Relaxed point defects in Ca2GaGeN (P21/m)

Each is one defect in a periodic cell, named by the atoms that it adds and removes. Nearby atoms may have rearranged, and its site needn't be the most stable one. Unless it was free, the lattice is the bulk crystal's, which may come from another functional.

One N vacancy (Ca20Ga10Ge10N9, charge +1), loosely relaxed in r2SCAN:
49
Lattice="-4.093 -3.9088 -7.7731 6.6442 -7.8177 0.0076 -2.5512 -7.8177 7.7654" pbc="T T T"
N -3.428 -4.895 -6.505
Ga -1.663 -8.806 -5.839
Ga -1.659 -4.875 -5.836
Ge -0.329 -6.858 -5.491
Ge -0.35 -10.747 -5.367
Ca -3.896 -6.828 -4.888
Ca 2.82 -10.72 -4.812
Ca -0.234 -5.136 -3.002
Ca -0.2 -12.709 -2.889
Ca -0.218 -8.866 -2.89
Ge -3.816 -8.818 -2.392
Ge 2.998 -12.643 -2.328
Ge 2.986 -8.871 -2.327
Ga -2.471 -10.763 -1.953
Ga -2.483 -6.892 -1.968
Ga -2.117 -2.937 -1.897
N -0.696 -14.643 -1.34
N -0.693 -10.773 -1.308
N -0.686 -6.924 -1.341
Ca 1.421 -10.752 -0.264
Ca -5.275 -10.726 -0.26
Ca 1.386 -6.87 -0.253
Ca 1.385 -14.65 -0.25
Ca 1.415 -2.928 -0.2
Ca -1.389 -16.587 0.241
Ca -1.383 -12.699 0.243
Ca -1.385 -8.837 0.239
Ca 5.19 -8.616 0.326
Ca -1.441 -5.063 0.285
N 0.669 -4.871 1.246
N 0.68 -16.607 1.322
N 0.684 -12.695 1.315
N 0.676 -8.811 1.323
Ga 2.454 -12.679 1.944
Ga -4.192 -8.801 1.942
Ga 2.444 -8.812 1.969
Ge 3.822 -10.744 2.32
Ge -2.876 -6.832 2.321
Ge -2.901 -10.755 2.483
Ca 0.243 -14.656 2.886
Ca 0.19 -10.751 2.905
Ca 0.236 -6.856 2.891
Ca -2.787 -8.563 4.792
Ca 3.842 -12.654 4.873
Ge 0.256 -12.688 5.431
Ge 0.261 -8.79 5.447
Ga 1.59 -14.627 5.829
Ga 1.605 -10.735 5.832
N 3.384 -14.602 6.46

One Ge vacancy (Ca20Ga10Ge9N10, charge +2), relaxed in r2SCAN:
49
Lattice="-4.093 -3.9088 -7.7731 6.6442 -7.8177 0.0076 -2.5512 -7.8177 7.7654" pbc="T T T"
N -3.389 -4.814 -6.467
Ga -1.644 -8.714 -5.819
Ga -1.655 -4.721 -5.76
Ge -0.336 -10.712 -5.413
Ge -0.277 -6.726 -5.387
Ca 2.649 -10.73 -4.864
Ca -3.874 -6.811 -4.877
Ca -0.225 -12.717 -2.9
Ca -0.222 -8.817 -2.894
Ca -0.229 -4.951 -2.818
Ge 2.894 -12.699 -2.411
Ge 2.852 -8.807 -2.372
Ge -3.785 -8.802 -2.329
Ga 4.201 -10.743 -1.968
Ga -2.456 -6.848 -1.962
Ga -2.466 -10.763 -1.935
N -0.664 -2.912 -1.359
N -0.688 -14.666 -1.292
N -0.7 -10.764 -1.284
N -0.682 -6.85 -1.304
Ca 1.413 -14.717 -0.256
Ca 1.396 -10.767 -0.263
Ca -5.315 -10.748 -0.304
Ca 1.4 -2.891 -0.254
Ca 1.398 -6.82 -0.236
Ca -1.393 -16.619 0.229
Ca -1.345 -12.788 0.199
Ca -1.362 -8.744 0.191
Ca 5.232 -8.782 0.252
Ca -1.37 -4.864 0.254
N 0.702 -16.666 1.323
N 0.691 -12.716 1.325
N 0.67 -8.817 1.33
N 0.688 -4.835 1.32
Ga 2.473 -12.767 1.925
Ga 2.453 -8.794 1.935
Ga -4.187 -8.967 1.972
Ge 3.805 -10.771 2.354
Ge -2.828 -6.947 2.351
Ca 0.257 -14.671 2.902
Ca 0.394 -10.762 2.907
Ca 0.251 -6.841 2.908
Ca 3.861 -12.717 4.879
Ca -2.8 -8.728 4.913
Ge 0.302 -12.686 5.381
Ge 0.305 -8.804 5.391
Ga 1.59 -14.653 5.815
Ga 1.64 -10.755 5.812
N 3.368 -14.654 6.438

One Ge vacancy (Ca20Ga10Ge9N10, charge +1, atomic moments summing to 0.3 μB), relaxed in r2SCAN:
49
Lattice="-4.093 -3.9088 -7.7731 6.6442 -7.8177 0.0076 -2.5512 -7.8177 7.7654" pbc="T T T"
N -3.369 -4.775 -6.464
Ga -1.651 -8.687 -5.819
Ge -0.345 -10.698 -5.414
Ge -0.293 -6.675 -5.398
Ca -3.83 -6.76 -4.883
Ca 2.636 -10.735 -4.846
Ca -0.247 -12.723 -2.895
Ca -0.254 -8.807 -2.891
Ca -0.25 -4.94 -2.832
Ge 2.868 -12.7 -2.364
Ge -3.778 -8.798 -2.38
Ge 2.823 -8.795 -2.337
Ga 4.205 -10.734 -2.015
Ga -2.488 -10.764 -1.88
Ga -2.475 -6.842 -1.944
N -0.668 -2.902 -1.358
N -0.683 -14.682 -1.286
N -0.693 -10.774 -1.292
N -0.691 -6.843 -1.303
Ca 1.4 -10.771 -0.276
Ca -5.315 -10.747 -0.324
Ca 1.422 -14.766 -0.237
Ca 1.385 -6.81 -0.237
Ca 1.403 -2.854 -0.249
Ca -1.382 -16.623 0.237
Ca -1.34 -12.783 0.209
Ca -1.364 -8.763 0.198
Ca 5.247 -8.776 0.242
Ca -1.376 -4.854 0.242
N 0.725 -16.702 1.319
N 0.7 -12.728 1.334
N 0.671 -8.823 1.334
N 0.685 -4.815 1.304
Ga 2.492 -12.8 1.911
Ga 2.458 -8.793 1.925
Ga -4.158 -12.389 1.993
Ga -4.16 -9.119 2.015
Ge 3.812 -10.781 2.348
Ge -2.838 -7.004 2.351
Ca 0.279 -14.706 2.894
Ca 0.413 -10.783 2.9
Ca 0.255 -6.833 2.91
Ca 3.849 -12.721 4.87
Ca -2.81 -8.738 4.903
Ge 0.288 -12.683 5.385
Ge 0.316 -8.813 5.362
Ga 1.576 -14.651 5.814
Ga 1.632 -10.762 5.839
N 3.361 -14.653 6.428

One Ca vacancy (Ca19Ga10Ge10N10, charge -2), relaxed in r2SCAN:
49
Lattice="-4.093 -3.9088 -7.7731 6.6442 -7.8177 0.0076 -2.5512 -7.8177 7.7654" pbc="T T T"
N -3.341 -5.112 -6.629
Ga -1.656 -8.8 -5.822
Ga -1.701 -4.886 -5.772
Ge -0.335 -10.748 -5.403
Ge -0.31 -6.843 -5.384
Ca -3.863 -6.826 -4.917
Ca -0.193 -12.68 -2.928
Ca -0.191 -8.817 -2.924
Ca -0.235 -4.895 -2.918
Ge 2.859 -12.721 -2.366
Ge -3.774 -8.798 -2.378
Ge 2.862 -8.77 -2.319
Ga -2.471 -10.755 -1.956
Ga 4.166 -10.749 -2.045
Ga -2.458 -6.84 -1.948
N -0.698 -2.961 -1.38
N -0.681 -14.625 -1.326
N -0.682 -10.76 -1.325
N -0.67 -6.86 -1.328
Ca 1.417 -14.615 -0.274
Ca 1.394 -10.747 -0.254
Ca 1.377 -6.842 -0.25
Ca 1.391 -2.966 -0.295
Ca -5.33 -10.737 -0.011
Ca -1.382 -12.703 0.237
Ca -1.407 -8.804 0.234
Ca -1.4 -4.887 0.205
Ca -1.344 -16.599 0.337
Ca 5.273 -8.799 0.309
N 0.768 -16.369 1.18
N 0.688 -12.664 1.32
N 0.654 -8.812 1.295
N 0.658 -4.896 1.296
Ga 2.436 -8.778 1.935
Ga 2.467 -12.701 1.971
Ga -4.235 -8.79 2.025
Ge -2.874 -10.752 2.31
Ge 3.777 -10.74 2.364
Ge -2.842 -6.832 2.424
Ca 0.246 -14.663 2.89
Ca 0.218 -10.732 2.874
Ca 0.22 -6.827 2.886
Ca 3.868 -12.729 4.942
Ca -2.785 -8.78 4.913
Ge 0.338 -12.702 5.384
Ge 0.303 -8.791 5.384
Ga 1.642 -10.736 5.805
Ga 1.624 -14.663 5.926
N 3.418 -14.636 6.526

One Ga vacancy (Ca20Ga9Ge10N10, charge -1), loosely relaxed in r2SCAN:
49
Lattice="-4.093 -3.9088 -7.7731 6.6442 -7.8177 0.0076 -2.5512 -7.8177 7.7654" pbc="T T T"
N -3.389 -4.879 -6.431
Ga -1.637 -8.801 -5.772
Ga -1.623 -4.879 -5.768
Ge -0.308 -10.758 -5.413
Ge -0.283 -6.844 -5.404
Ca 2.758 -10.762 -4.915
Ca -3.855 -6.803 -4.875
Ca -0.213 -12.67 -2.898
Ca -0.223 -8.75 -2.886
Ca -0.282 -4.696 -2.816
Ge 2.854 -9.055 -2.385
Ge -3.805 -8.704 -2.368
Ge 2.86 -12.443 -2.345
Ga -2.449 -10.711 -1.973
Ga -2.451 -6.675 -1.946
N -0.679 -14.68 -1.319
N -0.694 -10.727 -1.308
N -0.689 -6.835 -1.311
N -0.457 -2.955 -1.236
Ca -5.277 -10.804 -0.251
Ca 1.378 -14.647 -0.242
Ca 1.377 -10.729 -0.235
Ca 1.362 -6.807 -0.226
Ca 1.517 -2.945 -0.191
Ca -1.398 -16.664 0.231
Ca -1.396 -12.705 0.237
Ca 5.295 -8.979 0.162
Ca -1.403 -8.746 0.239
Ca -1.366 -4.71 0.167
N 0.678 -16.616 1.28
N 0.667 -12.706 1.315
N 0.672 -8.784 1.313
N 0.679 -4.892 1.372
Ga 2.452 -12.713 1.942
Ga -4.2 -8.798 1.944
Ga 2.453 -8.784 1.947
Ge -2.84 -10.739 2.297
Ge 3.76 -10.749 2.405
Ge -2.87 -6.847 2.355
Ca 0.219 -14.682 2.886
Ca 0.223 -10.74 2.877
Ca 0.19 -6.811 2.873
Ca 3.84 -12.777 4.872
Ca -2.871 -9.033 4.941
Ge 0.322 -12.815 5.387
Ge 0.317 -8.795 5.371
Ga 1.644 -14.842 5.828
Ga 1.667 -10.79 5.775
N 3.408 -14.701 6.461

One Ga vacancy (Ca20Ga9Ge10N10, charge -2, atomic moments summing to 0.5 μB), loosely relaxed in r2SCAN:
49
Lattice="-4.093 -3.9088 -7.7731 6.6442 -7.8177 0.0076 -2.5512 -7.8177 7.7654" pbc="T T T"
N -3.398 -4.861 -6.421
Ga -1.634 -8.803 -5.782
Ga -1.626 -4.875 -5.774
Ge -0.288 -10.751 -5.405
Ge -0.288 -6.841 -5.414
Ca -3.864 -6.799 -4.858
Ca 2.796 -10.758 -4.818
Ca -0.21 -12.69 -2.901
Ca -0.223 -8.737 -2.887
Ca -0.346 -4.702 -2.809
Ge 2.84 -12.586 -2.357
Ge 2.84 -8.912 -2.378
Ge -3.785 -8.768 -2.342
Ga -2.445 -10.743 -1.967
Ga -2.491 -6.739 -1.931
N -0.69 -14.672 -1.308
N -0.674 -10.743 -1.318
N -0.708 -6.833 -1.314
N -0.448 -2.944 -1.23
Ca 1.381 -14.656 -0.264
Ca 1.431 -10.732 -0.297
Ca 1.356 -6.819 -0.263
Ca -5.287 -10.789 -0.245
Ca 1.518 -2.936 -0.19
Ca -1.392 -16.643 0.24
Ca -1.378 -12.715 0.235
Ca 5.288 -8.976 0.161
Ca -1.388 -8.772 0.229
Ca -1.37 -4.704 0.155
N 0.68 -16.627 1.296
N 0.679 -12.708 1.306
N 0.686 -8.78 1.303
N 0.682 -4.901 1.365
Ga 2.468 -12.715 1.917
Ga -4.192 -8.796 1.944
Ga 2.469 -8.778 1.931
Ge -2.834 -10.742 2.299
Ge -2.859 -6.847 2.349
Ge 3.761 -10.752 2.391
Ca 0.223 -14.675 2.907
Ca 0.243 -10.748 2.864
Ca 0.196 -6.815 2.873
Ca 3.836 -12.788 4.887
Ca -2.92 -9.018 4.951
Ge 0.324 -12.755 5.381
Ge 0.321 -8.797 5.36
Ga 1.606 -14.772 5.85
Ga 1.654 -10.774 5.774
N 3.392 -14.688 6.469

One interstitial N atom (Ca20Ga10Ge10N11, charge +1), loosely relaxed in r2SCAN:
51
Lattice="-4.093 -3.9088 -7.7731 6.6442 -7.8177 0.0076 -2.5512 -7.8177 7.7654" pbc="T T T"
N -3.466 -4.897 -6.444
Ga -1.606 -8.755 -5.852
Ga -1.692 -4.779 -5.842
Ge -0.328 -10.765 -5.462
Ge -0.339 -6.755 -5.41
Ca 2.548 -10.979 -4.883
Ca -3.835 -6.865 -4.885
Ca -0.236 -12.73 -2.9
Ca -0.236 -8.795 -2.886
Ca -0.187 -4.919 -2.873
Ge 3.098 -8.785 -2.805
Ge 2.853 -12.714 -2.334
Ge -3.749 -8.794 -2.331
Ga 4.263 -10.795 -2.075
Ga -2.416 -10.742 -1.939
Ga -2.437 -6.838 -1.917
N -0.623 -10.765 -1.375
N -0.652 -14.687 -1.313
N -0.642 -6.839 -1.346
N -0.662 -2.946 -1.326
Ca 1.39 -10.805 -0.263
Ca 1.393 -6.813 -0.252
Ca 1.415 -2.911 -0.26
Ca 1.405 -14.735 -0.205
Ca -5.222 -10.662 -0.215
Ca -1.41 -16.62 0.235
Ca -1.375 -12.697 0.181
Ca 5.288 -8.812 0.151
Ca -1.353 -4.875 0.217
Ca -1.439 -8.799 0.356
N 0.661 -16.621 1.288
N 0.682 -12.683 1.3
N 0.732 -8.814 1.253
N 0.724 -4.878 1.286
Ga 2.453 -12.805 1.908
Ga 2.504 -8.847 1.877
Ge 3.833 -10.824 2.341
Ge -2.639 -10.843 2.37
Ge -2.638 -6.782 2.389
N -2.849 -8.822 2.48
Ga 1.903 -16.548 2.643
Ca -0.027 -14.357 2.896
Ca 0.324 -10.719 2.895
Ca 0.347 -6.823 2.895
Ca 3.951 -12.67 4.896
Ca -2.61 -8.795 4.871
Ge 0.325 -12.701 5.437
Ge 0.37 -8.792 5.409
Ga 1.736 -14.616 5.707
Ga 1.667 -10.758 5.826
N 3.448 -14.641 6.467

One interstitial N atom (Ca20Ga10Ge10N11, charge -1), loosely relaxed in r2SCAN:
51
Lattice="-4.093 -3.9088 -7.7731 6.6442 -7.8177 0.0076 -2.5512 -7.8177 7.7654" pbc="T T T"
N -3.468 -4.92 -6.495
Ga -1.625 -8.75 -5.826
Ga -1.748 -4.925 -5.76
Ge -0.282 -10.697 -5.413
Ge -0.314 -6.797 -5.391
Ca 2.737 -10.69 -4.899
Ca -3.926 -6.85 -4.903
Ca -0.083 -4.647 -3.06
Ca -0.241 -12.661 -2.888
Ca -0.222 -8.768 -2.871
Ge 2.864 -12.679 -2.405
Ge -3.753 -8.758 -2.39
Ge 2.882 -8.748 -2.382
Ga 4.171 -10.728 -1.973
Ga -2.416 -6.797 -2.004
Ga -2.436 -10.699 -1.849
N -0.659 -14.598 -1.323
N -0.629 -10.695 -1.3
N -0.691 -6.857 -1.259
N -0.706 -2.917 -1.331
Ca 1.397 -14.615 -0.262
Ca -5.25 -10.726 -0.259
Ca 1.409 -6.783 -0.278
Ca 1.374 -2.893 -0.267
Ca 1.414 -10.709 -0.228
Ca -1.4 -16.581 0.218
Ca 5.265 -8.77 0.163
Ca -1.352 -4.881 0.166
Ca -1.361 -12.676 0.256
Ca -1.354 -8.719 0.271
N 0.629 -16.5 1.295
N 0.722 -12.706 1.287
N 0.736 -8.71 1.284
N 0.695 -4.845 1.303
Ga 2.493 -12.681 1.934
Ga 2.509 -8.736 1.91
Ga -4.282 -8.667 1.993
Ge -3.073 -10.708 2.084
Ge 3.795 -10.714 2.346
Ge -2.82 -6.804 2.36
Ca 0.184 -14.554 2.899
Ca 0.271 -6.817 2.898
Ca 0.352 -10.702 2.955
N -1.794 -10.708 3.429
Ca -2.633 -8.952 4.716
Ca 3.884 -12.674 4.892
Ge 0.374 -12.695 5.467
Ge 0.352 -8.727 5.483
Ga 1.71 -14.645 5.793
Ga 1.646 -10.704 5.849
N 3.447 -14.589 6.5

One interstitial Ge atom (Ca20Ga10Ge11N10, charge +2), loosely relaxed in r2SCAN:
51
Lattice="-4.093 -3.9088 -7.7731 6.6442 -7.8177 0.0076 -2.5512 -7.8177 7.7654" pbc="T T T"
N -3.431 -4.867 -6.442
Ga -1.608 -8.717 -5.937
Ga -1.635 -4.946 -5.904
Ge -0.467 -10.785 -5.438
Ge -0.262 -6.836 -5.411
Ca 2.751 -10.773 -4.872
Ca -3.912 -6.782 -4.891
Ca -0.229 -8.813 -2.982
Ca -0.254 -12.778 -2.915
Ca -0.267 -4.906 -2.91
Ge 2.798 -12.733 -2.379
Ge -3.822 -8.812 -2.306
Ge 2.774 -8.829 -2.307
Ga -2.48 -10.82 -2.078
Ga -2.484 -6.84 -2.015
Ga 4.096 -10.789 -1.927
N -0.737 -10.842 -1.364
N -0.717 -6.868 -1.359
N -0.734 -14.699 -1.327
N -0.782 -2.956 -1.292
Ca 1.359 -14.73 -0.297
Ca -5.308 -10.791 -0.278
Ca 1.315 -10.816 -0.283
Ca 1.31 -2.916 -0.297
Ca 1.319 -6.833 -0.245
Ca -1.491 -8.852 -0.035
Ca -1.395 -16.643 0.247
Ca -1.379 -12.771 0.228
Ca -1.404 -4.885 0.198
Ca 5.163 -8.829 0.327
N 0.689 -16.679 1.332
N 0.71 -12.873 1.281
N 0.664 -4.763 1.301
N 0.418 -8.885 1.474
Ga 2.537 -12.785 1.764
Ga -4.155 -8.855 1.885
Ga 2.258 -8.837 2.069
Ge -2.805 -10.8 2.303
Ge -2.77 -6.905 2.285
Ge 3.668 -10.784 2.399
Ge -1.025 -8.872 2.822
Ca 0.261 -14.786 2.891
Ca 0.297 -6.416 2.936
Ca 0.382 -11.258 2.981
Ca 3.79 -12.775 4.878
Ca -2.95 -8.82 5.009
Ge 0.216 -8.854 5.352
Ge 0.24 -12.761 5.52
Ga 1.592 -10.799 5.825
Ga 1.542 -14.696 5.921
N 3.333 -14.69 6.495

One interstitial Ge atom (Ca20Ga10Ge11N10, charge +4), loosely relaxed in r2SCAN:
51
Lattice="-4.093 -3.9088 -7.7731 6.6442 -7.8177 0.0076 -2.5512 -7.8177 7.7654" pbc="T T T"
N -3.441 -4.883 -6.418
Ga -1.667 -4.912 -5.82
Ga -1.688 -8.744 -5.692
Ge -0.323 -6.822 -5.334
Ge -0.358 -10.743 -5.192
Ca -3.889 -6.779 -4.858
Ca 2.717 -10.733 -4.768
Ga -1.853 -10.757 -3.135
Ca -0.223 -4.847 -2.862
Ca -0.047 -12.999 -2.81
Ca -0.036 -8.506 -2.824
Ge 2.888 -12.719 -2.328
Ge -3.629 -8.953 -2.294
Ge 2.859 -8.806 -2.281
Ga 4.183 -10.746 -1.903
Ga -2.421 -6.822 -1.91
N -0.82 -10.784 -1.361
N -0.653 -14.771 -1.252
N -0.643 -6.749 -1.257
N -0.672 -2.903 -1.336
Ge -2.681 -10.783 -0.772
Ca 1.445 -14.697 -0.178
Ca 1.34 -10.755 -0.231
Ca 1.437 -6.754 -0.172
Ca 1.372 -2.947 -0.229
Ca -5.468 -10.762 -0.116
Ca -1.429 -16.609 0.313
Ca 5.2 -8.837 0.301
Ca -1.304 -8.539 0.321
Ca -1.396 -4.831 0.267
Ca -1.296 -13.015 0.357
N 0.723 -12.721 1.324
N 0.658 -16.645 1.378
N 0.688 -8.776 1.381
N 0.669 -4.847 1.384
Ga 2.469 -12.695 1.992
Ge -2.771 -10.763 1.983
Ga -4.204 -8.8 1.957
Ga 2.431 -8.826 2.036
Ge 3.778 -10.766 2.446
Ge -2.899 -6.855 2.379
Ca 0.036 -6.807 2.819
Ca 0.225 -10.795 2.874
Ca 0.275 -14.682 2.96
Ca 3.856 -12.786 4.934
Ca -2.805 -8.728 4.947
Ge 0.274 -12.667 5.421
Ge 0.461 -8.657 5.428
Ga 1.672 -10.785 5.823
Ga 1.57 -14.639 5.869
N 3.328 -14.666 6.508

One interstitial Ge atom (Ca20Ga10Ge11N10, charge -2), relaxed in r2SCAN:
51
Lattice="-4.093 -3.9088 -7.7731 6.6442 -7.8177 0.0076 -2.5512 -7.8177 7.7654" pbc="T T T"
N -3.444 -4.847 -6.437
Ga -1.638 -8.763 -5.856
Ga -1.607 -4.805 -5.869
Ge -0.348 -10.751 -5.464
Ge -0.301 -6.821 -5.424
Ca 2.767 -10.747 -4.854
Ca -3.832 -6.774 -4.89
Ca -0.243 -12.678 -2.958
Ca -0.278 -8.864 -2.935
Ca -0.237 -5.111 -2.823
Ge -3.815 -8.793 -2.436
Ge 2.785 -12.71 -2.279
Ge 2.764 -8.776 -2.285
Ga 4.2 -10.733 -2.027
Ga -2.526 -6.839 -1.954
Ga -2.493 -10.77 -1.803
N -0.608 -10.783 -1.559
N -0.731 -14.747 -1.382
N -0.724 -6.839 -1.303
N -0.797 -2.879 -1.103
Ca 1.393 -14.733 -0.269
Ca 1.311 -10.75 -0.26
Ca -5.342 -10.733 -0.291
Ca 1.35 -2.892 -0.284
Ca 1.377 -6.833 -0.221
Ca -1.327 -12.96 0.13
Ca -1.409 -16.631 0.233
Ca -1.347 -8.579 0.192
Ca 5.197 -8.82 0.308
Ca -1.427 -4.819 0.26
Ge -2.75 -10.78 0.996
N 0.666 -16.635 1.318
N 0.649 -12.769 1.312
N 0.649 -8.77 1.3
N 0.673 -4.873 1.301
Ga 2.413 -12.718 1.949
Ga -4.14 -8.88 1.891
Ga 2.386 -8.827 1.995
Ge -2.869 -6.851 2.35
Ge 3.744 -10.768 2.376
Ca -0.113 -10.774 2.797
Ca 0.254 -14.729 2.893
Ca 0.227 -6.792 2.916
Ge -3.337 -10.743 3.391
Ca 3.83 -12.699 4.861
Ca -2.808 -8.585 4.99
Ge 0.276 -8.798 5.31
Ge 0.206 -12.71 5.387
Ga 1.572 -10.774 5.702
Ga 1.535 -14.641 5.845
N 3.327 -14.583 6.471

One interstitial Ge atom (Ca20Ga10Ge11N10, charge +3, atomic moments summing to 0.4 μB), loosely relaxed in r2SCAN:
51
Lattice="-4.093 -3.9088 -7.7731 6.6442 -7.8177 0.0076 -2.5512 -7.8177 7.7654" pbc="T T T"
N -3.423 -4.883 -6.41
Ga -1.645 -4.9 -5.799
Ga -1.676 -8.753 -5.714
Ge -0.314 -6.834 -5.336
Ge -0.34 -10.748 -5.232
Ca -3.879 -6.789 -4.859
Ca 2.75 -10.746 -4.774
Ga -1.855 -10.767 -3.185
Ca -0.226 -4.842 -2.856
Ca -0.061 -13.001 -2.815
Ca -0.064 -8.515 -2.817
Ge -3.632 -8.906 -2.394
Ge 2.875 -12.716 -2.307
Ge 2.854 -8.798 -2.279
Ga 4.174 -10.742 -1.894
Ga -2.434 -6.825 -1.917
N -0.794 -10.777 -1.428
N -0.684 -2.901 -1.302
N -0.654 -14.758 -1.248
N -0.657 -6.759 -1.25
Ge -2.675 -10.769 -0.843
Ca 1.439 -14.704 -0.17
Ca 1.321 -10.751 -0.241
Ca 1.421 -6.764 -0.173
Ca 1.377 -2.94 -0.22
Ca -5.415 -10.763 -0.123
Ca -1.411 -16.615 0.317
Ca 5.221 -8.836 0.308
Ca -1.349 -8.559 0.338
Ca -1.401 -4.828 0.267
Ca -1.326 -12.977 0.364
N 0.709 -12.713 1.331
N 0.674 -16.641 1.38
N 0.678 -8.769 1.36
N 0.674 -4.859 1.371
Ga 2.461 -12.687 1.988
Ga -4.194 -8.812 1.982
Ga 2.425 -8.826 2.018
Ge -2.783 -10.764 2.195
Ge 3.78 -10.759 2.431
Ge -2.911 -6.844 2.399
Ca 0.019 -6.798 2.814
Ca 0.216 -10.785 2.889
Ca 0.274 -14.678 2.968
Ca 3.855 -12.781 4.936
Ca -2.804 -8.761 4.934
Ge 0.285 -12.678 5.444
Ge 0.456 -8.694 5.37
Ga 1.663 -10.779 5.84
Ga 1.59 -14.647 5.887
N 3.351 -14.67 6.525

One interstitial Ge atom (Ca20Ga10Ge11N10, charge -1, atomic moments summing to 0.5 μB), loosely relaxed in r2SCAN:
51
Lattice="-4.093 -3.9088 -7.7731 6.6442 -7.8177 0.0076 -2.5512 -7.8177 7.7654" pbc="T T T"
N -3.438 -4.849 -6.437
Ga -1.617 -4.867 -5.853
Ga -1.652 -8.768 -5.839
Ge -0.358 -10.754 -5.463
Ge -0.286 -6.84 -5.423
Ca 2.722 -10.737 -4.866
Ca -3.867 -6.786 -4.892
Ca -0.242 -12.675 -2.956
Ca -0.269 -8.869 -2.924
Ca -0.216 -5.112 -2.807
Ge -3.79 -8.798 -2.431
Ge 2.813 -12.699 -2.321
Ge 2.771 -8.786 -2.29
Ga 4.205 -10.721 -2.01
Ga -2.513 -6.836 -1.97
Ga -2.487 -10.765 -1.803
N -0.611 -10.789 -1.521
N -0.724 -14.745 -1.378
N -0.723 -6.841 -1.306
N -0.778 -2.88 -1.121
Ca 1.392 -14.724 -0.283
Ca 1.332 -10.751 -0.265
Ca -5.365 -10.715 -0.281
Ca 1.359 -2.91 -0.277
Ca 1.382 -6.837 -0.22
Ca -1.324 -12.965 0.126
Ca -1.422 -16.634 0.232
Ca -1.351 -8.569 0.186
Ca 5.196 -8.826 0.302
Ca -1.427 -4.817 0.26
Ge -2.793 -10.776 1.017
N 0.66 -16.622 1.307
N 0.652 -12.761 1.3
N 0.637 -8.783 1.307
N 0.666 -4.875 1.304
Ga 2.414 -12.716 1.944
Ga -4.159 -8.831 1.894
Ga 2.385 -8.828 1.985
Ge 3.737 -10.766 2.375
Ge -2.863 -6.839 2.362
Ca -0.024 -10.776 2.815
Ca 0.242 -14.711 2.895
Ca 0.228 -6.798 2.915
Ge -3.418 -10.738 3.357
Ca 3.839 -12.695 4.859
Ca -2.794 -8.582 4.991
Ge 0.283 -8.801 5.338
Ge 0.218 -12.702 5.374
Ga 1.584 -10.777 5.713
Ga 1.536 -14.646 5.828
N 3.319 -14.593 6.46

One interstitial Ca atom (Ca21Ga10Ge10N10, charge +2), relaxed in r2SCAN:
51
Lattice="-4.093 -3.9088 -7.7731 6.6442 -7.8177 0.0076 -2.5512 -7.8177 7.7654" pbc="T T T"
N -3.407 -4.864 -6.448
Ga -1.538 -8.678 -5.968
Ga -1.63 -4.921 -5.848
Ge -0.407 -10.742 -5.419
Ge -0.211 -6.791 -5.44
Ca 2.82 -10.73 -4.858
Ca -3.894 -6.752 -4.885
Ca -0.18 -8.782 -3.007
Ca -0.227 -12.725 -2.912
Ca -0.229 -4.864 -2.891
Ge 2.819 -12.704 -2.38
Ge -3.79 -8.771 -2.303
Ge 2.832 -8.791 -2.322
Ga -2.465 -10.777 -2.016
Ga -2.451 -6.798 -2.03
Ga 4.093 -10.777 -1.86
N -0.697 -10.777 -1.382
N -0.686 -6.811 -1.372
N -0.699 -14.674 -1.302
N -0.768 -2.938 -1.265
Ca 1.395 -14.682 -0.294
Ca -5.27 -10.763 -0.255
Ca 1.332 -10.726 -0.259
Ca 1.333 -2.875 -0.28
Ca 1.351 -6.857 -0.247
Ca -1.424 -8.785 -0.078
Ca -1.347 -12.735 0.223
Ca -1.341 -4.869 0.215
Ca -1.324 -16.608 0.285
Ca 5.189 -8.789 0.396
N 0.782 -16.637 1.34
N 0.75 -12.833 1.287
N 0.573 -8.807 1.267
N 0.723 -4.715 1.311
Ga 2.57 -12.738 1.775
Ga -4.065 -8.816 1.903
Ga 2.303 -8.797 2.034
Ge -2.828 -10.836 2.332
Ge -2.781 -6.797 2.33
Ge 3.71 -10.745 2.404
Ca 0.33 -14.752 2.895
Ca -1.034 -8.828 2.86
Ca 0.44 -6.346 2.932
Ca 0.451 -11.258 2.977
Ca 3.828 -12.738 4.901
Ca -3.08 -8.789 5.11
Ge 0.284 -8.816 5.391
Ge 0.264 -12.718 5.516
Ga 1.622 -10.774 5.864
Ga 1.55 -14.642 5.985
N 3.353 -14.644 6.536

One interstitial Ga atom (Ca20Ga11Ge10N10, charge +3), loosely relaxed in r2SCAN:
51
Lattice="-4.093 -3.9088 -7.7731 6.6442 -7.8177 0.0076 -2.5512 -7.8177 7.7654" pbc="T T T"
N -3.399 -4.87 -6.489
Ga -1.623 -8.793 -5.872
Ga -1.657 -4.919 -5.819
Ge -0.353 -10.774 -5.48
Ge -0.319 -6.861 -5.413
Ca 2.594 -10.725 -5.021
Ca -3.876 -6.881 -4.968
Ga -1.884 -2.958 -3.156
Ca -0.242 -12.67 -2.933
Ca -0.223 -8.882 -2.933
Ca -0.049 -5.149 -2.881
Ge 3.003 -12.583 -2.424
Ge 3.008 -8.957 -2.39
Ge -3.809 -8.778 -2.425
Ga -2.419 -6.877 -2.058
Ga -2.507 -10.746 -1.999
N -0.754 -2.976 -1.466
N -0.663 -14.642 -1.412
N -0.749 -10.774 -1.36
N -0.653 -6.96 -1.343
Ga 3.968 -10.787 -0.817
Ca 1.385 -14.683 -0.31
Ca -5.207 -10.683 -0.272
Ca 1.449 -6.901 -0.275
Ca 1.344 -2.943 -0.313
Ca 1.192 -10.778 -0.207
Ca -1.393 -16.576 0.167
Ca -1.431 -12.756 0.208
Ca -1.428 -8.805 0.214
Ca 5.339 -8.559 0.233
Ca -1.297 -5.194 0.261
N 0.72 -4.914 1.244
N 0.669 -16.595 1.288
N 0.656 -12.718 1.273
N 0.655 -8.836 1.284
Ga 2.437 -12.736 1.866
Ga 2.44 -8.824 1.872
Ge 3.867 -10.775 1.957
Ga -4.239 -8.769 1.988
Ge -2.875 -6.846 2.347
Ge -2.913 -10.756 2.49
Ca 0.203 -14.631 2.84
Ca 0.178 -10.756 2.9
Ca 0.273 -6.87 2.866
Ca 3.88 -12.677 4.814
Ca -2.603 -8.577 4.873
Ge 0.352 -12.728 5.355
Ge 0.322 -8.815 5.384
Ga 1.68 -14.666 5.739
Ga 1.641 -10.756 5.776
N 3.451 -14.585 6.423
